Relaxed point defects in LiErW2O8 (P2/c)

Each is one defect in a periodic cell, named by the atoms that it adds and removes. Nearby atoms may have rearranged, and its site needn't be the most stable one. Unless it was free, the lattice is the bulk crystal's, which may come from another functional.

W in place of one O atom (Er8Li8O63W17, charge +2), loosely relaxed in r2SCAN:
96
Lattice="0.6107 5.8453 9.8773 -0.6107 5.8453 -9.8773 -9.939 5.8453 0.0898" pbc="T T T"
O -7.398 9.653 -8.77
O -10.159 11.102 -8.83
O -5.118 7.988 -8.487
Er -9.078 9.807 -7.384
O -3.313 8.05 -6.336
O -0.761 3.785 -5.994
O -6.044 9.44 -5.976
O -2.925 5.275 -5.817
O -8.196 11.135 -5.817
W -1.812 7.98 -5.105
W -4.073 6.764 -4.915
W -8.884 12.743 -4.869
W -1.439 4.747 -4.668
W -6.547 10.59 -4.702
O -4.961 5.261 -3.821
O -2.371 6.458 -3.782
O -4.771 7.96 -3.817
O -5.007 10.987 -3.837
O -7.389 12.323 -3.775
O -9.955 13.811 -3.837
O -9.865 11.15 -3.71
O -2.31 9.275 -3.644
O -2.225 3.627 -3.534
O -7.312 9.495 -3.535
Li -3.797 4.4 -2.376
Er -6.463 7.635 -2.398
Li -3.843 10.038 -2.385
Er -6.237 13.614 -2.344
Li -8.831 10.004 -2.219
Er -1.492 7.635 -2.117
O -0.659 3.628 -1.28
O -5.546 9.465 -1.317
O -0.518 9.504 -1.259
O -2.648 5.576 -1.165
O -7.649 5.459 -1.134
O -8.113 8.105 -1.056
O -2.674 11.259 -1.139
O -0.202 6.424 -0.967
O -3.172 8.239 -0.961
O -5.252 6.579 -0.924
O -7.732 11.09 -0.947
O -5.333 12.261 -0.909
O -7.937 13.81 -0.948
W -6.17 4.921 -0.154
W -1.268 4.839 -0.141
W -6.191 10.564 -0.091
W -1.221 10.69 -0.117
W -8.676 6.956 0.209
W -3.765 12.741 0.193
W -3.718 7.033 0.268
W -8.622 12.698 0.267
O -4.593 5.324 0.971
O -4.577 11.02 0.968
O -2.083 3.797 1.078
O -7.154 6.473 1.121
O -2.165 6.514 1.089
O -9.659 11.042 1.058
O -2.202 12.32 1.077
O -6.778 9.437 1.187
O -1.905 9.671 1.177
O -7.196 12.093 1.276
O -9.417 8.089 1.357
O -9.362 13.84 1.43
O -4.404 8.105 1.491
Li -1.306 2.176 1.83
Er -3.8 4.018 2.503
Li -1.045 7.351 2.492
Li -6.046 7.563 2.541
Er -8.49 9.909 2.467
Er -3.576 9.984 2.618
Li -6.01 13.027 2.593
O -0.351 3.512 3.517
O -7.813 8.013 3.721
O -2.684 7.993 3.662
O -4.815 11.95 3.745
O -7.746 13.807 3.701
O 0.082 6.179 3.756
O -2.519 5.134 3.905
O -4.933 6.274 3.861
O -5.271 9.337 3.929
O -7.417 10.988 4.015
W -3.395 6.798 4.767
W -8.397 12.641 4.865
W -0.904 4.711 4.955
W -5.881 10.549 5.091
O -1.848 6.292 5.891
O -6.799 12.266 5.911
O -9.329 10.896 6.003
O -4.007 7.849 6.078
O -9.168 13.636 6.121
O -6.609 9.486 6.336
Er -0.952 7.546 7.456
Li -8.222 10.193 7.516
O -4.846 9.626 8.554
O -2.612 8.053 8.803
O 0.314 6.479 8.889

W in place of one O atom (Er8Li8O63W17, charge +4), loosely relaxed in r2SCAN:
96
Lattice="0.6107 5.8453 9.8773 -0.6107 5.8453 -9.8773 -9.939 5.8453 0.0898" pbc="T T T"
O -10.275 11.07 -8.801
O -7.378 9.403 -8.726
O -4.985 8.002 -8.477
Er -9.095 9.844 -7.451
O -3.08 7.926 -6.203
O -5.826 9.557 -5.955
O -8.098 11.025 -5.857
O -3.176 5.25 -5.789
W -1.25 7.921 -5.189
W -4.199 6.849 -5.109
W -8.924 12.596 -5.053
W -1.526 4.786 -4.809
W -6.495 10.62 -4.68
O -2.275 6.703 -4.021
O -4.636 8.038 -3.852
O -9.914 11.125 -3.864
O -5.018 5.425 -3.849
O -9.703 8.035 -3.809
O -2.067 9.415 -3.817
O -4.983 11.169 -3.793
O -7.431 12.28 -3.82
O -9.799 13.798 -3.732
O -2.255 3.736 -3.569
O -7.207 9.479 -3.533
Li -3.878 4.293 -2.411
Er -6.295 7.663 -2.394
Li -3.952 10.108 -2.363
Er -6.317 13.492 -2.374
Li -8.796 10.119 -2.335
Er -1.43 7.67 -2.138
O -0.522 3.684 -1.305
O -5.506 9.483 -1.304
O -0.525 9.511 -1.327
O -2.7 5.399 -1.129
O -8.022 7.9 -1.052
O -2.785 11.104 -1.087
O -7.753 5.218 -1.001
O -3.2 8.042 -1.017
O -5.333 6.432 -0.876
O -0.275 6.416 -0.91
O -7.748 11.061 -0.943
O -5.36 12.266 -0.856
O -7.976 13.751 -0.942
W -6.225 4.734 -0.108
W -1.269 4.785 -0.12
W -6.218 10.536 -0.063
W -1.285 10.618 -0.133
W -8.698 6.855 0.231
W -3.772 6.878 0.241
W -3.777 12.686 0.189
W -8.656 12.661 0.294
O -4.653 5.203 1.025
O -4.662 11.002 1.031
O -1.939 3.622 1.089
O -2.253 6.319 1.149
O -1.868 9.443 1.087
O -9.685 11.035 1.121
O -2.284 12.095 1.141
O -7.248 6.244 1.214
O -6.798 9.343 1.154
O -7.243 12.009 1.318
O -9.381 8.048 1.379
O -4.428 8.003 1.441
O -9.365 13.819 1.449
Li -1.302 1.898 1.73
Li -6.137 13.396 2.348
Li -6.12 7.404 2.392
Li -1.096 7.379 2.409
Er -3.594 4.053 2.488
Er -3.509 9.849 2.474
Er -8.416 9.914 2.452
O -7.809 7.964 3.631
O -2.704 8.032 3.65
O -7.694 13.877 3.665
O -0.279 3.666 3.815
O -0.278 9.635 3.757
O -5.005 12.427 3.76
O 0.043 6.297 3.869
O -5.007 6.437 3.877
O -5.242 9.633 3.899
O -2.508 5.275 4.001
O -7.535 11.016 4.138
W -3.513 6.922 4.774
W -8.345 12.791 4.886
W -0.935 5.106 5.178
W -5.974 10.607 5.186
O -1.871 6.494 6.014
O -6.8 12.357 5.954
O -4.083 8.025 6.052
O -9.362 11.219 6.222
O -6.626 9.462 6.353
Er -0.765 7.765 7.505
Li -8.263 10.107 7.578
O -4.869 9.508 8.562
O -2.498 7.944 8.823
O 0.238 6.475 8.948

W in place of one O atom (Er8Li8O63W17, charge +6), loosely relaxed in r2SCAN:
96
Lattice="0.6107 5.8453 9.8773 -0.6107 5.8453 -9.8773 -9.939 5.8453 0.0898" pbc="T T T"
O -10.245 11.055 -8.765
O -7.35 9.423 -8.694
O -4.982 7.979 -8.461
Er -9.115 9.766 -7.458
O -3.024 7.845 -6.23
O -5.853 9.568 -5.93
O -3.204 5.177 -5.782
O -8.202 11.076 -5.849
W -1.435 8.133 -5.236
W -4.25 6.734 -5.025
W -8.873 12.652 -5.016
W -1.624 4.699 -4.751
W -6.522 10.656 -4.71
O -2.276 6.656 -4.104
O -10.006 11.2 -3.954
O -4.612 8.045 -3.888
O -1.976 9.407 -3.867
O -5.023 5.404 -3.84
O -9.686 8.086 -3.775
O -5.038 11.207 -3.79
O -7.506 12.41 -3.775
O -9.866 13.821 -3.812
O -2.261 3.59 -3.55
O -7.241 9.55 -3.541
Er -6.282 7.711 -2.365
Li -3.849 4.214 -2.296
Li -8.818 10.065 -2.283
Li -3.924 10.163 -2.314
Er -6.27 13.529 -2.309
Er -1.4 7.594 -2.173
O -0.538 3.644 -1.293
O -5.471 9.5 -1.336
O -0.514 9.46 -1.308
O -2.66 5.419 -1.178
O -8.02 7.893 -1.053
O -3.171 8.054 -1.067
O -2.727 11.112 -1.084
O -7.75 5.21 -0.975
O -5.318 6.436 -0.903
O -0.228 6.379 -0.933
O -7.733 11.042 -0.939
O -5.333 12.247 -0.852
O -7.936 13.738 -0.897
W -6.215 4.746 -0.09
W -1.264 4.774 -0.119
W -6.195 10.522 -0.074
W -1.244 10.579 -0.114
W -3.744 6.89 0.191
W -3.755 12.666 0.209
W -8.655 6.845 0.253
W -8.647 12.624 0.291
O -4.626 5.219 1.003
O -4.655 10.997 1.035
O -1.965 3.624 1.085
O -2.226 6.325 1.101
O -6.739 9.29 1.124
O -1.831 9.41 1.115
O -9.689 11.002 1.118
O -7.189 6.264 1.211
O -2.276 12.065 1.166
O -7.254 11.931 1.345
O -9.337 8.035 1.411
O -4.397 8 1.406
O -9.354 13.772 1.462
Li -1.263 1.908 1.577
Li -6.093 7.46 2.343
Li -1.152 7.478 2.31
Li -6.133 13.33 2.331
Er -3.638 4.032 2.444
Er -3.512 9.825 2.441
Er -8.341 9.928 2.396
O -2.734 7.992 3.636
O -0.25 3.741 3.719
O -7.75 8.01 3.685
O -7.672 13.875 3.701
O -0.312 9.652 3.775
O -4.996 12.435 3.752
O 0.001 6.38 3.89
O -5.089 6.458 3.891
O -5.274 9.637 3.899
O -2.552 5.238 4.027
O -7.591 11.019 4.18
W -3.576 6.932 4.774
W -8.32 12.829 4.95
W -0.928 5.258 5.107
W -6.028 10.586 5.18
O -1.917 6.509 6.019
O -4.116 8.065 6.026
O -6.778 12.378 5.968
O -9.405 11.293 6.256
O -6.657 9.46 6.361
Er -0.738 7.673 7.568
Li -8.283 10.135 7.611
O -4.856 9.514 8.578
O -2.489 7.939 8.84
O 0.279 6.434 8.993

W in place of one O atom (Er8Li8O63W17, charge +8), loosely relaxed in r2SCAN:
96
Lattice="0.6107 5.8453 9.8773 -0.6107 5.8453 -9.8773 -9.939 5.8453 0.0898" pbc="T T T"
O -7.587 9.608 -8.77
O -10.21 11.154 -8.741
O -4.985 8.113 -8.503
Li -1.72 7.402 -7.343
Er -9.313 9.781 -7.33
O -3.257 8.137 -6.177
O -5.767 9.146 -6.021
O -8.016 11.039 -6.002
O -0.629 6.344 -5.86
W -4.759 7.705 -5.447
W -8.895 12.67 -5.178
W -6.466 10.69 -4.761
W -1.277 4.751 -4.573
O -7.05 6.552 -4.172
O -7.276 12.223 -4.043
O -4.906 10.968 -3.914
O -2.291 6.326 -3.757
O -9.443 7.978 -3.823
O -9.357 13.648 -3.751
O -7.111 9.449 -3.693
O -9.643 10.773 -3.748
O -2.204 3.616 -3.571
O -4.808 4.988 -3.582
O -4.585 7.655 -3.626
O -2.219 9.572 -3.593
W -3.756 6.057 -2.613
Er -1.05 8.01 -2.481
Li -3.833 10.214 -2.378
Er -6.726 7.75 -2.328
Er -6.592 13.42 -2.32
Li -8.777 10.048 -2.16
O -0.602 3.636 -1.375
O -2.921 5.055 -1.36
O -3.081 7.645 -1.425
O -5.187 6.46 -1.277
O -5.581 9.493 -1.329
O -0.471 9.666 -1.281
O -7.699 5.492 -1.207
O -7.66 11.373 -1.21
O -0.489 6.456 -1.018
O -8.328 8.162 -1.012
O -2.769 11.129 -0.988
O -8.266 13.981 -1.035
O -5.268 12.394 -0.914
W -6.353 4.823 -0.175
W -1.179 4.769 -0.18
W -6.234 10.687 -0.165
W -1.272 10.673 -0.045
W -3.796 7.001 0.215
W -8.778 12.769 0.177
W -3.72 12.756 0.205
W -8.781 6.992 0.308
O -4.73 5.435 0.835
O -9.604 10.979 0.924
O -1.995 3.778 1.04
O -2.306 6.399 0.986
O -7.128 6.51 0.981
O -6.971 9.617 1.039
O -4.711 11.083 0.97
O -1.873 9.435 1.124
O -7.265 12.285 1.076
O -4.421 8.244 1.258
O -2.347 12.065 1.324
O -9.497 13.812 1.419
O -9.475 8.065 1.525
Li -6.3 13.702 1.924
Er -3.619 4.296 2.405
Er -3.524 10.043 2.433
Li -6.052 7.298 2.489
Li -1.144 7.54 2.524
Er -8.564 9.88 2.526
O -7.644 8.003 3.571
O -2.842 8.075 3.628
O -7.638 13.853 3.553
O -4.784 6.032 3.699
O 0.173 6.34 3.757
O -0.567 9.663 3.783
O -4.469 11.902 3.819
O -0.173 3.636 3.945
O -2.372 5.239 3.916
O -5.158 9.451 3.914
O -7.408 10.952 4.062
W -3.375 6.853 4.787
W -8.277 12.723 4.76
W -0.857 4.814 5.081
W -5.904 10.532 5.088
O -1.813 6.536 5.837
O -4.202 7.78 6.078
O -9.325 11.255 6.157
O -6.582 9.495 6.318
Er -0.591 7.545 7.351
Li -3.3 8.98 7.47
Li -8.233 10.305 7.506
O -4.999 9.482 8.616
O -2.345 7.906 8.807
O 0.212 6.506 9.036

W in place of one O atom (Er8Li8O63W17, charge -2), loosely relaxed in r2SCAN:
96
Lattice="0.6107 5.8453 9.8773 -0.6107 5.8453 -9.8773 -9.939 5.8453 0.0898" pbc="T T T"
O -10.246 11.103 -8.858
O -7.442 9.507 -8.791
O -5.081 8.004 -8.516
Li -1.892 7.847 -7.851
Er -9.084 9.936 -7.378
O -3.277 8.07 -6.316
O -5.944 9.499 -5.931
O -8.052 11.035 -5.846
W -3.919 6.773 -4.971
W -1.66 7.889 -4.996
W -9.162 12.566 -4.964
W -1.354 5.066 -4.949
W -6.539 10.644 -4.655
O -7.388 12.298 -3.857
O -9.676 7.941 -3.788
O -4.671 7.973 -3.826
O -4.97 11.133 -3.791
O -5.054 5.38 -3.726
O -9.769 11.101 -3.693
O -9.897 13.88 -3.691
O -2.061 3.822 -3.578
O -2.376 6.476 -3.644
O -2.299 9.375 -3.615
O -7.214 9.48 -3.485
Li -3.668 4.438 -2.601
Er -6.299 7.592 -2.491
Li -3.875 10.069 -2.512
Er -6.366 13.584 -2.478
Li -8.814 10.077 -2.354
Er -1.374 7.695 -2.117
O -5.476 9.481 -1.337
O -0.52 9.567 -1.281
O -0.525 3.647 -1.202
O -7.729 5.298 -1.11
O -7.998 7.978 -1.099
O -2.798 11.171 -1.101
O -2.695 5.361 -0.999
O -7.731 11.071 -0.962
O -8.006 13.749 -0.989
O -5.299 6.484 -0.878
O -3.149 8.045 -0.933
O -5.351 12.31 -0.941
O -0.269 6.412 -0.846
W -6.223 4.805 -0.155
W -6.173 10.579 -0.131
W -1.296 10.708 -0.136
W -1.224 4.783 -0.04
W -8.719 6.896 0.128
W -3.77 12.75 0.147
W -3.737 6.88 0.303
W -8.618 12.684 0.32
O -4.648 5.201 1.019
O -4.598 11.037 0.968
O -7.25 6.317 1.131
O -6.765 9.443 1.124
O -1.958 9.614 1.118
O -2.219 12.29 1.061
O -1.956 3.691 1.19
O -2.197 6.408 1.203
O -9.562 11.014 1.15
O -7.122 12.153 1.233
O -9.418 8.055 1.283
O -9.35 13.86 1.437
O -4.46 7.98 1.49
Li -1.068 7.505 2.527
Er -8.406 9.701 2.55
Er -3.701 3.981 2.582
Li -6.158 7.262 2.634
Er -3.632 9.871 2.593
Li -6.011 13.166 2.614
O -0.264 3.558 3.646
O -7.843 7.801 3.599
O -2.705 7.99 3.633
O -0.32 9.751 3.607
O -7.741 13.873 3.648
O -0.008 6.337 3.814
O -4.941 12.117 3.839
O -4.892 6.313 3.871
O -5.356 9.446 3.888
O -2.501 5.174 3.965
O -7.5 11.057 4
O -2.677 10.868 4.211
W -3.397 6.852 4.821
W -8.426 12.72 4.814
W -0.912 4.764 5.03
W -5.879 10.695 5.078
O -1.838 6.413 5.929
O -6.859 12.319 5.925
O -9.336 11.04 6.042
O -4.023 7.982 6.065
O -6.595 9.569 6.31
Er -0.896 7.905 7.286
Li -8.249 10.117 7.401
O -4.873 9.548 8.545
O 0.239 6.522 8.849
O -2.533 8.027 8.785

W in place of one O atom (Er8Li8O63W17, charge -4), loosely relaxed in r2SCAN:
96
Lattice="0.6107 5.8453 9.8773 -0.6107 5.8453 -9.8773 -9.939 5.8453 0.0898" pbc="T T T"
O -10.251 11.086 -8.933
O -7.561 9.549 -8.669
O -5.072 7.978 -8.492
Li -1.69 7.444 -7.748
Er -9.359 9.993 -7.216
O -0.697 6.368 -6.331
O -3.141 7.992 -6.241
O -5.87 9.485 -5.963
O -8.032 11.08 -5.889
W -1.422 7.923 -5.05
W -9.138 12.621 -4.898
W -1.684 5.139 -4.791
W -3.741 6.68 -4.849
W -6.527 10.649 -4.731
O -9.768 11.034 -3.914
O -7.365 12.315 -3.854
O -4.963 11.087 -3.82
O -4.963 5.308 -3.734
O -9.647 7.986 -3.677
O -2.209 9.346 -3.63
O -7.174 9.465 -3.557
O -9.772 13.902 -3.564
O -2.237 3.862 -3.521
O -4.396 7.878 -3.518
Li -3.883 9.874 -2.638
Li -8.857 9.964 -2.554
Li -3.761 4.481 -2.461
Er -6.223 7.597 -2.493
Er -6.407 13.675 -2.498
Er -1.617 7.597 -2.24
O -5.515 9.527 -1.39
O -0.533 3.716 -1.292
O -0.62 9.474 -1.329
O -7.741 5.277 -1.058
O -2.647 5.489 -1.108
O -7.995 7.969 -1.144
O -2.821 11.175 -1.136
O -7.768 11.139 -1.036
O -5.365 12.356 -0.967
O -8.015 13.843 -0.967
O -5.295 6.432 -0.861
O -0.3 6.515 -0.867
O -3.19 8.096 -0.839
W -6.218 10.646 -0.208
W -1.306 10.675 -0.203
W -1.192 4.834 -0.075
W -6.27 4.773 -0.038
W -8.699 6.878 0.082
W -3.772 12.743 0.141
W -3.761 6.838 0.315
W -8.657 12.761 0.308
O -4.623 11.04 0.926
O -6.788 9.498 1.045
O -2.228 12.268 1.023
O -1.93 3.682 1.081
O -4.636 5.124 1.06
O -7.219 6.375 1.116
O -1.946 9.608 1.095
O -9.549 11.023 1.09
O -2.223 6.344 1.193
O -7.147 12.2 1.193
O -9.367 8.044 1.262
O -4.541 7.887 1.522
O -9.376 13.886 1.477
Er -3.679 9.77 2.475
Er -3.55 3.881 2.6
Er -8.331 9.694 2.564
Li -6.196 7.175 2.679
Li -6.018 13.297 2.694
Li -0.972 7.883 2.884
O -0.234 3.664 3.573
O -7.725 7.912 3.714
O -2.782 7.976 3.655
O -7.723 13.931 3.713
O -5.382 9.495 3.815
O -0.404 9.544 3.779
O -4.919 6.308 3.901
O 0.004 6.412 3.897
O -2.657 10.945 3.893
O -2.491 5.17 3.992
O -7.528 11.122 4.015
O -4.995 12.183 3.974
W -3.406 6.808 4.857
W -8.399 12.78 4.882
W -0.822 4.804 5.027
W -5.829 10.773 5.019
O -1.844 6.4 5.969
O -6.834 12.353 5.97
O -4.023 7.943 6.109
O -9.296 11.082 6.104
O -6.548 9.623 6.295
Er -0.916 7.878 7.298
Li -8.302 9.893 7.327
O -4.907 9.512 8.661
O 0.222 6.522 8.812
O -2.527 8.045 8.798

W in place of one O atom (Er8Li8O63W17, charge +3, atomic moments summing to 0.9 μB), loosely relaxed in r2SCAN:
96
Lattice="0.6107 5.8453 9.8773 -0.6107 5.8453 -9.8773 -9.939 5.8453 0.0898" pbc="T T T"
O -10.271 11.065 -8.815
O -7.389 9.404 -8.739
O -4.993 7.994 -8.466
Er -9.094 9.86 -7.434
O -3.094 7.935 -6.174
O -5.854 9.589 -5.955
O -8.118 11.06 -5.865
O -3.177 5.245 -5.801
W -4.189 6.823 -5.087
W -1.289 7.934 -5.141
W -8.962 12.667 -5.093
W -1.507 4.81 -4.778
W -6.527 10.657 -4.677
O -2.326 6.606 -3.974
O -5.034 5.419 -3.822
O -9.688 8.031 -3.786
O -4.626 8.033 -3.844
O -9.902 11.126 -3.838
O -5.019 11.203 -3.768
O -7.458 12.297 -3.839
O -2.118 9.421 -3.729
O -9.818 13.825 -3.717
O -2.246 3.727 -3.562
O -7.211 9.49 -3.534
Li -3.868 4.288 -2.424
Er -6.293 7.663 -2.41
Li -8.81 10.123 -2.358
Li -3.942 10.138 -2.396
Er -6.309 13.47 -2.409
Er -1.471 7.641 -2.139
O -0.531 3.67 -1.299
O -5.494 9.49 -1.321
O -0.535 9.493 -1.324
O -2.699 5.393 -1.115
O -8.011 7.894 -1.064
O -2.782 11.112 -1.089
O -7.757 5.206 -1.018
O -3.21 8.034 -0.99
O -7.743 11.059 -0.958
O -7.965 13.742 -0.961
O -5.338 6.429 -0.875
O -0.28 6.415 -0.908
O -5.349 12.272 -0.862
W -6.23 4.726 -0.123
W -1.264 4.772 -0.111
W -6.211 10.54 -0.079
W -1.281 10.615 -0.139
W -8.697 6.851 0.214
W -3.77 12.69 0.195
W -3.779 6.865 0.262
W -8.653 12.665 0.279
O -4.656 5.186 1.022
O -4.652 11 1.024
O -1.937 3.616 1.103
O -6.791 9.348 1.132
O -1.873 9.449 1.085
O -9.67 11.028 1.111
O -2.272 12.109 1.141
O -7.247 6.24 1.198
O -2.254 6.314 1.163
O -7.233 12.016 1.296
O -9.37 8.047 1.355
O -9.356 13.824 1.435
O -4.439 7.988 1.46
Li -1.273 1.893 1.808
Li -6.123 7.391 2.423
Li -1.087 7.392 2.418
Li -6.14 13.383 2.368
Er -3.607 4.042 2.505
Er -8.415 9.892 2.457
Er -3.505 9.851 2.484
O -7.703 7.993 3.618
O -2.688 8.03 3.637
O -0.276 9.681 3.749
O -7.687 13.893 3.668
O -0.266 3.716 3.764
O -4.998 12.402 3.777
O -4.976 6.439 3.881
O 0.037 6.361 3.872
O -5.229 9.643 3.908
O -2.521 5.244 4.015
O -7.529 11.033 4.117
W -3.476 6.923 4.779
W -8.366 12.798 4.872
W -0.92 5.017 5.156
W -5.983 10.613 5.187
O -1.846 6.488 5.97
O -6.808 12.347 5.958
O -4.05 8.035 6.055
O -9.352 11.188 6.191
O -6.633 9.457 6.345
Er -0.785 7.745 7.472
Li -8.271 10.086 7.56
O -4.872 9.497 8.552
O -2.492 7.95 8.831
O 0.24 6.467 8.93

W in place of one O atom (Er8Li8O63W17, charge +1, atomic moments summing to 0.9 μB), loosely relaxed in r2SCAN:
96
Lattice="0.6107 5.8453 9.8773 -0.6107 5.8453 -9.8773 -9.939 5.8453 0.0898" pbc="T T T"
O -7.416 9.63 -8.776
O -10.171 11.11 -8.811
O -5.112 8.007 -8.482
Er -9.073 9.809 -7.374
O -3.301 8.08 -6.302
O -6.02 9.476 -5.931
O -2.935 5.271 -5.836
O -8.146 11.083 -5.843
W -1.733 7.966 -5.085
W -9.046 12.699 -5.026
W -4.053 6.788 -4.917
W -1.46 4.713 -4.706
W -6.575 10.627 -4.658
O -7.45 12.314 -3.853
O -4.95 5.271 -3.823
O -2.365 6.437 -3.783
O -4.738 7.972 -3.795
O -9.883 11.11 -3.769
O -5.033 11.077 -3.786
O -9.944 13.841 -3.757
O -2.295 9.308 -3.614
O -2.232 3.607 -3.54
O -7.301 9.492 -3.498
Li -3.814 4.353 -2.384
Er -6.442 7.645 -2.404
Li -3.842 10.06 -2.405
Er -6.329 13.53 -2.425
Li -8.83 10.024 -2.242
Er -1.443 7.656 -2.138
O -0.644 3.626 -1.276
O -5.519 9.483 -1.322
O -0.524 9.516 -1.227
O -7.667 5.429 -1.126
O -2.665 5.528 -1.139
O -8.092 8.094 -1.059
O -2.682 11.268 -1.128
O -0.212 6.412 -0.956
O -3.16 8.199 -0.963
O -7.717 11.109 -0.97
O -7.957 13.812 -0.952
O -5.259 6.553 -0.928
O -5.329 12.293 -0.913
W -6.176 4.883 -0.168
W -1.27 4.822 -0.128
W -6.178 10.584 -0.105
W -1.232 10.704 -0.097
W -8.67 6.951 0.206
W -3.765 12.771 0.189
W -3.72 7.004 0.263
W -8.628 12.698 0.269
O -4.599 5.29 0.962
O -4.577 11.039 0.961
O -2.07 3.79 1.104
O -7.156 6.46 1.117
O -2.168 6.498 1.101
O -9.645 11.035 1.064
O -2.206 12.335 1.08
O -6.769 9.452 1.162
O -1.922 9.676 1.186
O -9.426 8.094 1.334
O -7.189 12.102 1.265
O -9.368 13.834 1.432
O -4.409 8.083 1.482
Li -1.309 2.173 1.878
Li -1.055 7.355 2.502
Er -8.465 9.895 2.471
Er -3.796 4.033 2.555
Li -6.047 7.515 2.562
Er -3.6 9.982 2.613
Li -6.001 13.041 2.597
O -0.313 3.538 3.542
O -7.846 7.969 3.612
O -2.684 8.01 3.673
O -4.801 11.967 3.746
O -7.731 13.806 3.697
O 0.079 6.203 3.774
O -4.889 6.277 3.846
O -2.496 5.151 3.933
O -5.284 9.353 3.921
O -0.184 9.565 3.856
O -7.416 11.003 4.017
W -3.391 6.821 4.792
W -8.396 12.651 4.867
W -0.895 4.702 4.98
W -5.874 10.566 5.099
O -1.843 6.31 5.911
O -6.786 12.277 5.913
O -9.322 10.94 6.02
O -4.023 7.896 6.076
O -9.146 13.663 6.126
O -6.594 9.504 6.339
Er -0.929 7.558 7.458
Li -8.238 10.139 7.5
O -4.88 9.579 8.541
O -2.581 8.075 8.811
O 0.318 6.476 8.891

W in place of one O atom (Er8Li8O63W17, charge +5, atomic moments summing to 0.8 μB), loosely relaxed in r2SCAN:
96
Lattice="0.6107 5.8453 9.8773 -0.6107 5.8453 -9.8773 -9.939 5.8453 0.0898" pbc="T T T"
O -10.269 11.043 -8.778
O -7.363 9.39 -8.712
O -4.974 7.988 -8.468
Er -9.107 9.787 -7.458
O -3.05 7.912 -6.217
O -5.833 9.581 -5.941
O -8.155 11.046 -5.855
O -3.191 5.222 -5.786
W -1.302 8.04 -5.239
W -4.203 6.83 -5.078
W -8.875 12.625 -5.056
W -1.596 4.753 -4.758
W -6.505 10.648 -4.69
O -2.278 6.666 -4.063
O -4.626 8.055 -3.863
O -2.006 9.39 -3.878
O -9.969 11.186 -3.908
O -5.007 5.435 -3.849
O -9.69 8.068 -3.794
O -5.012 11.191 -3.781
O -7.47 12.356 -3.795
O -9.824 13.815 -3.789
O -2.257 3.644 -3.562
O -7.224 9.521 -3.537
Li -3.887 4.276 -2.38
Er -6.291 7.691 -2.37
Li -8.827 10.134 -2.336
Li -3.947 10.144 -2.349
Er -6.296 13.521 -2.338
Er -1.424 7.624 -2.173
O -0.528 3.665 -1.311
O -5.491 9.496 -1.324
O -0.527 9.479 -1.329
O -2.687 5.402 -1.158
O -2.763 11.098 -1.083
O -7.757 5.203 -0.972
O -8.02 7.879 -1.027
O -3.185 8.037 -1.041
O -5.335 6.435 -0.877
O -0.261 6.398 -0.925
O -7.747 11.052 -0.946
O -7.968 13.742 -0.922
O -5.353 12.262 -0.849
W -6.222 4.731 -0.089
W -1.271 4.773 -0.13
W -6.214 10.528 -0.072
W -1.27 10.583 -0.126
W -3.762 6.879 0.218
W -3.769 12.667 0.2
W -8.683 6.836 0.263
W -8.661 12.637 0.288
O -4.648 5.208 1.023
O -4.672 10.996 1.034
O -1.953 3.61 1.07
O -2.25 6.3 1.131
O -6.775 9.309 1.127
O -1.853 9.404 1.09
O -9.692 11.011 1.111
O -7.229 6.23 1.235
O -2.294 12.051 1.167
O -7.259 11.96 1.331
O -9.368 8.018 1.429
O -4.409 8.001 1.425
O -9.367 13.785 1.456
Li -1.311 1.892 1.637
Li -6.136 13.357 2.33
Li -6.094 7.426 2.368
Li -1.128 7.399 2.372
Er -8.368 9.933 2.422
Er -3.597 4.047 2.465
Er -3.5 9.851 2.453
O -7.739 7.99 3.649
O -0.271 3.735 3.734
O -2.717 8.023 3.651
O -7.681 13.873 3.681
O -0.294 9.683 3.772
O -4.992 12.436 3.762
O 0.021 6.335 3.888
O -5.053 6.463 3.899
O -5.244 9.643 3.9
O -2.536 5.274 4.018
O -7.553 11.023 4.163
W -3.542 6.936 4.779
W -8.328 12.812 4.922
W -0.926 5.18 5.14
W -5.978 10.612 5.182
O -1.897 6.488 6.027
O -6.787 12.379 5.965
O -4.089 8.047 6.056
O -9.387 11.268 6.25
O -6.621 9.48 6.361
Er -0.738 7.704 7.54
Li -8.264 10.113 7.593
O -4.859 9.514 8.574
O -2.478 7.925 8.839
O 0.252 6.449 8.988
